Relaxed structures from a DFT study of Al on Ga's site at the threading edge (a-type) dislocation in GaN (P63mc)

They can include metastable forms and reference structures, such as a clean host or a free molecule. Learned potentials proposed many of the starting structures, and made any amorphous part.

The defect in the dipole's cell (AlGa339N340, charge +2), relaxed in r2SCAN:
680
Lattice="27.1054 0 -0.0001 1.511 27.6512 -0.0001 0 0 10.3674" pbc="T T T"
Ga 12.82 1.767 -0.001
Ga 26.247 1.753 -0.001
Ga 2.556 1.934 0.001
Ga 9.426 1.945 0
Ga 5.995 2.116 -0.001
Ga 4.123 4.726 0.004
Ga 7.865 4.745 0.005
Ga 1.944 7.351 0.001
Ga 10.043 7.401 0.001
Ga 24.165 9.844 0
Ga 27.192 10.043 0
Ga 11.897 10.132 0
Ga 19.517 12.532 0
Ga 22.579 12.555 0
Ga 4.449 13.276 0
Ga 7.516 13.297 0
Ga 12.08 15.866 0
Ga 2.894 15.98 0
Ga 9.048 16.021 0
Ga 5.969 16.064 0
Ga 16.728 18.418 0.002
Ga 25.33 18.481 0.003
Ga 13.697 18.608 0.001
Ga 1.273 18.689 0.001
Ga 4.378 18.802 0
Ga 7.507 18.821 0
Ga 10.623 18.751 0.001
Ga 21.031 23.701 0.006
Ga 17.522 23.895 0.004
Ga 24.55 23.918 0.004
Ga 14.137 24.083 -0.001
Ga 27.956 24.109 -0.001
Ga 19.344 26.492 0
Ga 22.719 26.494 0
Ga 15.939 26.661 0.001
Ga 26.142 26.668 0.001
Ga 2.446 26.846 0
Ga 12.551 26.841 0
N 17.975 9.809 1.944
N 21.077 9.771 1.943
N 24.172 9.853 1.943
N 14.903 9.952 1.945
N 11.874 10.144 1.946
N 27.213 10.052 1.944
N 3.035 10.38 1.929
N 8.941 10.422 1.929
N 5.987 10.659 1.906
N 19.524 12.548 1.935
N 22.573 12.572 1.935
N 16.503 12.702 1.939
N 25.579 12.773 1.938
N 13.509 12.916 1.943
N 1.432 13.071 1.937
N 10.533 13.139 1.938
N 4.435 13.301 1.93
N 7.527 13.322 1.93
N 21.033 15.273 1.923
N 18.053 15.421 1.927
N 24.012 15.466 1.927
N 15.088 15.687 1.943
N 26.965 15.787 1.94
N 12.09 15.883 1.941
N 2.881 15.996 1.938
N 9.059 16.037 1.939
N 5.968 16.075 1.938
N 19.607 18.109 1.904
N 22.443 18.101 1.89
N 16.711 18.44 1.946
N 25.34 18.501 1.946
N 13.69 18.625 1.944
N 1.276 18.702 1.942
N 4.38 18.807 1.943
N 7.51 18.826 1.944
N 10.625 18.762 1.944
N 18.714 21.104 1.933
N 23.374 21.161 1.921
N 15.486 21.316 1.935
N 26.586 21.36 1.935
N 2.683 21.492 1.948
N 9.112 21.543 1.95
N 12.311 21.454 1.948
N 5.9 21.557 1.95
N 19.52 1.526 1.963
N 16.192 1.583 1.964
N 22.856 1.57 1.964
N 12.818 1.744 1.964
N 26.25 1.725 1.963
N 2.562 1.914 1.968
N 9.42 1.928 1.968
N 5.995 2.091 1.976
N 17.88 4.274 1.958
N 21.164 4.26 1.957
N 24.473 4.332 1.959
N 14.585 4.368 1.96
N 0.732 4.494 1.963
N 11.241 4.534 1.964
N 4.17 4.711 1.976
N 7.816 4.73 1.977
N 19.523 7.004 1.951
N 22.735 7.025 1.952
N 16.319 7.07 1.952
N 25.959 7.141 1.954
N 13.115 7.21 1.955
N 2.102 7.358 1.96
N 9.882 7.411 1.961
N 5.213 7.8 1.966
N 6.778 7.811 1.967
N 21.031 23.625 1.989
N 17.52 23.862 1.972
N 24.554 23.886 1.97
N 14.131 24.067 1.96
N 27.962 24.088 1.96
N 4.202 24.23 1.958
N 10.805 24.216 1.959
N 7.507 24.274 1.958
N 19.351 26.452 1.971
N 22.713 26.453 1.971
N 15.942 26.63 1.966
N 26.141 26.633 1.965
N 2.446 26.819 1.963
N 12.552 26.818 1.963
N 5.833 26.973 1.965
N 9.179 26.973 1.965
Ga 17.85 0.67 2.591
Ga 21.191 0.669 2.591
Ga 14.473 0.823 2.592
Ga 24.584 0.823 2.592
Ga 0.889 1.003 2.593
Ga 11.085 1.005 2.593
Ga 4.308 1.171 2.591
Ga 7.681 1.173 2.591
Ga 16.217 3.434 2.59
Ga 19.519 3.376 2.59
Ga 22.828 3.419 2.59
Ga 12.883 3.584 2.591
Ga 26.183 3.562 2.591
Ga 2.481 3.749 2.596
Ga 9.501 3.767 2.595
Ga 5.995 3.962 2.598
Ga 17.907 6.117 2.59
Ga 21.134 6.101 2.59
Ga 14.685 6.212 2.59
Ga 24.373 6.171 2.59
Ga 0.528 6.326 2.587
Ga 11.45 6.372 2.586
Ga 3.824 6.528 2.588
Ga 8.169 6.55 2.589
Ga 19.518 8.84 2.592
Ga 16.399 8.91 2.593
Ga 22.649 8.861 2.592
Ga 25.757 8.975 2.594
Ga 13.323 9.054 2.593
Ga 1.699 9.185 2.596
Ga 10.293 9.246 2.595
Ga 4.61 9.561 2.578
Ga 7.378 9.578 2.578
Ga 17.975 11.637 2.593
Ga 21.056 11.595 2.593
Ga 24.132 11.68 2.593
Ga 14.943 11.794 2.592
Ga 27.151 11.895 2.591
Ga 11.946 11.999 2.591
Ga 3.005 12.207 2.59
Ga 8.974 12.25 2.59
Ga 5.987 12.423 2.589
Ga 19.506 14.352 2.595
Ga 22.575 14.376 2.595
Ga 16.494 14.529 2.591
Ga 25.584 14.599 2.59
Ga 13.523 14.765 2.59
Ga 1.436 14.904 2.591
Ga 10.53 14.974 2.59
Ga 4.444 15.109 2.592
Ga 7.507 15.13 2.592
Ga 21.026 17.035 2.601
Ga 18.044 17.213 2.593
Ga 24.024 17.256 2.595
Ga 15.125 17.529 2.595
Ga 26.938 17.621 2.595
Ga 12.113 17.721 2.59
Ga 2.86 17.82 2.591
Ga 5.952 17.898 2.59
Ga 9.052 17.862 2.59
Ga 16.923 20.275 2.59
Ga 25.137 20.329 2.59
Ga 1.134 20.527 2.586
Ga 13.841 20.458 2.585
Ga 4.314 20.635 2.587
Ga 10.685 20.593 2.586
Ga 7.504 20.656 2.587
Ga 19.168 22.913 2.609
Ga 22.899 22.951 2.61
Ga 15.75 23.135 2.591
Ga 26.33 23.175 2.591
Ga 2.57 23.32 2.588
Ga 12.426 23.286 2.587
Ga 5.867 23.39 2.588
Ga 9.142 23.377 2.588
Ga 21.03 25.545 2.594
Ga 17.6 25.712 2.59
Ga 24.473 25.731 2.59
Ga 14.201 25.902 2.591
Ga 27.891 25.92 2.591
Ga 4.171 26.068 2.59
Ga 7.506 26.115 2.589
Ga 10.835 26.056 2.59
Al 19.59 19.73 2.681
Ga 22.442 19.769 2.693
N 17.909 6.123 4.543
N 21.129 6.11 4.543
N 14.701 6.214 4.543
N 24.355 6.179 4.543
N 0.465 6.322 4.539
N 11.514 6.362 4.54
N 3.629 6.503 4.533
N 8.367 6.524 4.534
N 19.515 8.838 4.536
N 16.398 8.901 4.536
N 22.646 8.858 4.536
N 13.331 9.037 4.535
N 25.75 8.964 4.534
N 1.679 9.164 4.534
N 10.316 9.222 4.535
N 4.563 9.558 4.504
N 7.431 9.577 4.504
N 17.966 11.625 4.531
N 21.057 11.588 4.531
N 24.143 11.668 4.531
N 14.93 11.774 4.533
N 27.167 11.873 4.532
N 11.935 11.973 4.535
N 3.011 12.193 4.523
N 8.971 12.236 4.524
N 5.989 12.394 4.511
N 19.497 14.343 4.524
N 22.589 14.366 4.524
N 16.48 14.511 4.528
N 25.601 14.583 4.527
N 13.509 14.741 4.534
N 1.449 14.887 4.529
N 10.518 14.957 4.531
N 4.453 15.091 4.526
N 7.5 15.112 4.526
N 21.035 17.022 4.509
N 18.049 17.211 4.518
N 24.018 17.26 4.517
N 15.128 17.511 4.536
N 26.936 17.608 4.534
N 12.109 17.706 4.536
N 2.863 17.809 4.533
N 5.95 17.889 4.534
N 9.046 17.851 4.534
N 19.793 19.796 4.451
N 22.238 19.833 4.511
N 16.994 20.263 4.539
N 25.069 20.324 4.538
N 13.857 20.454 4.543
N 28.223 20.526 4.541
N 4.308 20.638 4.541
N 10.687 20.592 4.542
N 7.502 20.658 4.541
N 5.865 23.407 4.549
N 9.141 23.392 4.549
N 17.846 0.691 4.558
N 21.195 0.693 4.558
N 14.469 0.853 4.555
N 24.588 0.858 4.554
N 0.892 1.04 4.557
N 11.08 1.037 4.557
N 4.315 1.212 4.562
N 7.674 1.211 4.562
N 19.518 3.393 4.551
N 22.829 3.44 4.551
N 16.216 3.451 4.551
N 12.884 3.605 4.553
N 26.181 3.588 4.552
N 2.48 3.778 4.562
N 9.502 3.792 4.562
N 5.995 4.033 4.577
N 19.177 22.936 4.575
N 22.892 22.965 4.574
N 15.76 23.141 4.559
N 26.32 23.186 4.558
N 2.566 23.339 4.551
N 12.428 23.3 4.552
N 21.031 25.562 4.57
N 17.597 25.745 4.557
N 24.475 25.767 4.556
N 14.2 25.93 4.555
N 27.891 25.953 4.554
N 4.174 26.1 4.555
N 7.505 26.141 4.554
N 10.83 26.085 4.555
Ga 16.189 1.61 5.182
Ga 19.52 1.551 5.182
Ga 22.859 1.601 5.182
Ga 12.819 1.77 5.183
Ga 26.249 1.756 5.183
Ga 2.558 1.938 5.183
Ga 9.424 1.949 5.183
Ga 5.995 2.115 5.183
Ga 17.881 4.289 5.18
Ga 21.161 4.277 5.18
Ga 14.592 4.382 5.179
Ga 24.464 4.35 5.179
Ga 0.711 4.503 5.181
Ga 11.262 4.539 5.18
Ga 4.132 4.716 5.193
Ga 7.856 4.734 5.194
Ga 19.521 7.008 5.18
Ga 22.72 7.03 5.179
Ga 16.331 7.07 5.179
Ga 25.914 7.141 5.179
Ga 13.162 7.206 5.178
Ga 1.945 7.348 5.181
Ga 10.044 7.399 5.181
Ga 4.797 7.806 5.171
Ga 7.197 7.825 5.172
Ga 17.971 9.799 5.183
Ga 21.074 9.764 5.183
Ga 24.167 9.843 5.184
Ga 14.906 9.937 5.182
Ga 27.197 10.04 5.184
Ga 11.893 10.13 5.184
Ga 3.005 10.391 5.183
Ga 8.977 10.433 5.183
Ga 5.99 10.627 5.182
Ga 19.517 12.532 5.186
Ga 22.58 12.555 5.186
Ga 16.489 12.68 5.183
Ga 25.593 12.753 5.184
Ga 13.498 12.893 5.182
Ga 1.444 13.06 5.182
Ga 10.527 13.129 5.182
Ga 4.448 13.285 5.184
Ga 7.518 13.306 5.184
Ga 21.036 15.246 5.189
Ga 18.036 15.397 5.19
Ga 24.032 15.443 5.189
Ga 15.071 15.658 5.183
Ga 26.985 15.765 5.183
Ga 12.076 15.864 5.183
Ga 2.895 15.982 5.184
Ga 9.048 16.023 5.184
Ga 5.969 16.066 5.184
Ga 19.608 18.061 5.206
Ga 22.445 18.075 5.213
Ga 16.705 18.413 5.185
Ga 25.349 18.48 5.185
Ga 13.684 18.608 5.186
Ga 1.283 18.69 5.186
Ga 4.382 18.803 5.184
Ga 7.507 18.822 5.183
Ga 10.617 18.752 5.184
Ga 18.685 21.137 5.193
Ga 23.383 21.178 5.2
Ga 15.492 21.308 5.193
Ga 26.58 21.358 5.192
Ga 2.683 21.5 5.183
Ga 9.11 21.549 5.182
Ga 12.309 21.457 5.183
Ga 5.899 21.565 5.182
Ga 21.03 23.684 5.203
Ga 17.506 23.912 5.192
Ga 24.569 23.939 5.192
Ga 14.126 24.093 5.185
Ga 27.967 24.12 5.185
Ga 10.801 24.236 5.182
Ga 4.205 24.253 5.182
Ga 7.506 24.291 5.182
Ga 19.344 26.489 5.184
Ga 22.72 26.492 5.184
Ga 15.935 26.667 5.185
Ga 26.147 26.675 5.185
Ga 12.547 26.846 5.184
Ga 2.449 26.852 5.184
Ga 5.837 26.997 5.183
Ga 9.174 26.995 5.183
N 19.52 1.528 7.147
N 16.192 1.585 7.148
N 22.857 1.572 7.147
N 12.817 1.746 7.147
N 26.252 1.727 7.147
N 2.562 1.913 7.15
N 17.88 4.275 7.141
N 21.164 4.261 7.141
N 24.473 4.333 7.143
N 14.585 4.369 7.143
N 0.733 4.495 7.148
N 11.24 4.536 7.149
N 19.523 7.005 7.135
N 22.735 7.027 7.135
N 16.319 7.071 7.136
N 25.96 7.141 7.136
N 13.114 7.211 7.137
N 2.101 7.36 7.134
N 9.883 7.413 7.135
N 5.207 7.798 7.119
N 6.784 7.809 7.119
N 17.975 9.811 7.127
N 21.078 9.774 7.127
N 24.172 9.854 7.127
N 14.902 9.951 7.129
N 11.873 10.144 7.128
N 27.214 10.051 7.126
N 3.036 10.379 7.109
N 8.941 10.421 7.109
N 5.987 10.656 7.095
N 19.525 12.554 7.12
N 22.573 12.576 7.119
N 16.501 12.701 7.124
N 25.583 12.771 7.122
N 13.507 12.915 7.127
N 1.434 13.069 7.12
N 10.532 13.138 7.121
N 4.437 13.299 7.115
N 7.526 13.319 7.115
N 21.036 15.286 7.106
N 18.045 15.424 7.121
N 24.023 15.468 7.119
N 15.082 15.684 7.127
N 26.972 15.784 7.124
N 12.087 15.882 7.125
N 2.884 15.994 7.122
N 9.058 16.036 7.123
N 5.969 16.074 7.122
N 19.572 18.103 7.108
N 22.486 18.12 7.112
N 16.69 18.44 7.125
N 25.365 18.5 7.122
N 13.681 18.624 7.128
N 1.287 18.7 7.126
N 4.384 18.806 7.127
N 7.51 18.826 7.128
N 10.621 18.761 7.128
N 18.567 21.151 7.124
N 23.489 21.178 7.129
N 15.474 21.305 7.143
N 26.598 21.35 7.142
N 2.688 21.491 7.135
N 9.111 21.543 7.135
N 12.305 21.453 7.136
N 5.902 21.557 7.135
N 14.129 24.068 7.145
N 27.964 24.089 7.144
N 4.203 24.23 7.143
N 10.804 24.217 7.143
N 7.507 24.275 7.142
N 15.938 26.637 7.149
N 26.144 26.639 7.149
N 2.446 26.819 7.147
N 12.551 26.819 7.147
N 5.833 26.973 7.149
N 9.179 26.973 7.149
N 9.42 1.928 7.15
N 5.995 2.091 7.159
N 4.17 4.708 7.161
N 7.815 4.728 7.162
N 21.031 23.631 7.172
N 17.506 23.886 7.155
N 24.566 23.905 7.154
N 19.349 26.456 7.155
N 22.714 26.457 7.155
Ga 19.911 19.938 7.656
Ga 22.146 19.958 7.651
Ga 17.85 0.672 7.774
Ga 21.191 0.671 7.774
Ga 14.472 0.827 7.776
Ga 24.585 0.826 7.776
Ga 0.888 1.002 7.777
Ga 11.085 1.005 7.777
Ga 4.308 1.171 7.776
Ga 7.681 1.173 7.776
Ga 16.218 3.435 7.774
Ga 19.519 3.377 7.774
Ga 22.828 3.42 7.774
Ga 12.884 3.585 7.776
Ga 26.182 3.563 7.777
Ga 2.478 3.744 7.785
Ga 9.504 3.763 7.784
Ga 5.995 3.96 7.791
Ga 17.907 6.118 7.774
Ga 21.134 6.102 7.774
Ga 14.685 6.213 7.774
Ga 24.372 6.172 7.774
Ga 0.524 6.327 7.777
Ga 11.453 6.373 7.777
Ga 3.796 6.512 7.79
Ga 8.196 6.535 7.79
Ga 19.518 8.842 7.775
Ga 16.399 8.911 7.776
Ga 22.649 8.862 7.776
Ga 25.757 8.976 7.778
Ga 13.323 9.054 7.778
Ga 1.698 9.187 7.784
Ga 10.294 9.248 7.784
Ga 4.605 9.575 7.792
Ga 7.383 9.592 7.791
Ga 17.976 11.64 7.776
Ga 21.056 11.599 7.775
Ga 24.132 11.683 7.776
Ga 14.942 11.794 7.776
Ga 27.152 11.894 7.776
Ga 11.946 11.998 7.776
Ga 3.005 12.207 7.778
Ga 8.975 12.251 7.778
Ga 5.988 12.423 7.782
Ga 19.508 14.366 7.775
Ga 22.575 14.388 7.774
Ga 16.492 14.531 7.775
Ga 25.586 14.601 7.774
Ga 13.521 14.764 7.774
Ga 1.439 14.902 7.775
Ga 10.529 14.973 7.775
Ga 4.446 15.108 7.778
Ga 7.507 15.129 7.777
Ga 21.033 17.077 7.762
Ga 18.047 17.242 7.773
Ga 24.024 17.284 7.772
Ga 15.122 17.53 7.773
Ga 26.943 17.621 7.774
Ga 12.11 17.72 7.774
Ga 2.865 17.819 7.776
Ga 5.953 17.897 7.775
Ga 9.051 17.861 7.775
Ga 16.962 20.263 7.779
Ga 25.104 20.316 7.78
Ga 1.134 20.524 7.774
Ga 13.84 20.456 7.773
Ga 4.315 20.634 7.772
Ga 10.684 20.592 7.772
Ga 7.504 20.655 7.772
Ga 19.15 22.916 7.776
Ga 22.915 22.941 7.776
Ga 15.751 23.128 7.77
Ga 26.329 23.168 7.77
Ga 2.57 23.32 7.771
Ga 12.426 23.285 7.771
Ga 5.867 23.39 7.772
Ga 9.142 23.377 7.772
Ga 21.031 25.545 7.773
Ga 17.596 25.722 7.777
Ga 24.476 25.737 7.777
Ga 14.201 25.902 7.775
Ga 27.89 25.92 7.775
Ga 4.17 26.068 7.774
Ga 7.506 26.115 7.774
Ga 10.835 26.056 7.774
N 17.845 0.693 9.742
N 21.195 0.695 9.742
N 14.47 0.849 9.74
N 24.585 0.853 9.739
N 0.889 1.034 9.741
N 11.083 1.032 9.741
N 4.314 1.208 9.746
N 7.675 1.208 9.746
N 19.518 3.393 9.735
N 22.829 3.44 9.735
N 16.216 3.451 9.735
N 12.887 3.602 9.737
N 26.179 3.585 9.736
N 2.473 3.769 9.747
N 9.509 3.783 9.747
N 17.91 6.123 9.727
N 21.128 6.11 9.727
N 14.706 6.214 9.726
N 24.351 6.179 9.726
N 0.453 6.323 9.726
N 11.527 6.364 9.726
N 3.57 6.494 9.712
N 8.428 6.514 9.712
N 19.515 8.838 9.72
N 16.4 8.902 9.72
N 22.645 8.858 9.719
N 13.337 9.039 9.72
N 25.745 8.966 9.718
N 1.667 9.166 9.719
N 10.328 9.222 9.72
N 4.541 9.54 9.694
N 7.45 9.557 9.694
N 17.966 11.626 9.715
N 21.056 11.588 9.714
N 24.142 11.669 9.714
N 14.935 11.779 9.718
N 27.161 11.879 9.716
N 11.939 11.976 9.719
N 3.005 12.194 9.709
N 8.976 12.236 9.709
N 5.988 12.377 9.699
N 19.499 14.342 9.706
N 22.588 14.364 9.706
N 16.49 14.523 9.714
N 25.592 14.594 9.713
N 13.515 14.746 9.719
N 1.444 14.891 9.714
N 10.521 14.959 9.715
N 4.452 15.087 9.711
N 7.499 15.108 9.711
N 21.036 17.003 9.681
N 18.082 17.243 9.707
N 23.994 17.286 9.705
N 15.148 17.519 9.721
N 26.92 17.614 9.719
N 12.118 17.709 9.721
N 2.856 17.809 9.719
N 5.948 17.889 9.718
N 9.048 17.85 9.719
N 20.25 19.856 9.722
N 21.815 19.869 9.72
N 17.133 20.254 9.741
N 24.937 20.308 9.739
N 13.898 20.452 9.732
N 28.184 20.524 9.73
N 4.296 20.637 9.727
N 10.7 20.592 9.728
N 7.502 20.658 9.726
N 22.861 22.958 9.749
N 15.779 23.135 9.739
N 26.302 23.178 9.738
N 2.558 23.335 9.735
N 12.436 23.297 9.735
N 5.863 23.405 9.733
N 9.144 23.39 9.733
N 17.603 25.736 9.746
N 24.468 25.756 9.745
N 14.205 25.923 9.74
N 27.886 25.945 9.739
N 4.172 26.096 9.739
N 7.506 26.138 9.738
N 10.832 26.081 9.739
N 5.995 4.029 9.763
N 19.207 22.933 9.751
N 21.031 25.574 9.752
Ga 4.881 7.72 10.283
Ga 7.114 7.737 10.284
Ga 19.648 18.094 10.337
Ga 22.414 18.113 10.326
Ga 23.201 21.135 10.346
Ga 16.189 1.61 10.366
Ga 19.52 1.551 10.365
Ga 22.859 1.601 10.366
Ga 17.881 4.289 10.363
Ga 21.161 4.277 10.363
Ga 14.593 4.382 10.362
Ga 24.463 4.35 10.363
Ga 0.709 4.505 10.362
Ga 11.264 4.541 10.362
Ga 19.521 7.008 10.363
Ga 22.719 7.03 10.363
Ga 16.333 7.071 10.363
Ga 25.909 7.142 10.362
Ga 13.167 7.208 10.361
Ga 17.972 9.8 10.366
Ga 21.073 9.765 10.366
Ga 14.91 9.941 10.366
Ga 3.007 10.382 10.366
Ga 8.974 10.423 10.366
Ga 5.989 10.588 10.356
Ga 16.494 12.687 10.365
Ga 25.588 12.76 10.366
Ga 13.501 12.896 10.365
Ga 1.441 13.061 10.366
Ga 10.529 13.129 10.366
Ga 21.036 15.243 10.366
Ga 18.05 15.412 10.36
Ga 24.019 15.457 10.36
Ga 15.077 15.663 10.366
Ga 26.98 15.77 10.366
Ga 18.861 21.108 10.356
Ga 15.564 21.297 10.351
Ga 26.512 21.346 10.353
Ga 2.662 21.497 10.364
Ga 9.115 21.547 10.365
Ga 12.332 21.454 10.364
Ga 5.895 21.563 10.365
Ga 4.201 24.249 10.366
Ga 10.805 24.232 10.365
Ga 7.507 24.289 10.365
Ga 5.836 26.995 10.366
Ga 9.175 26.993 10.366
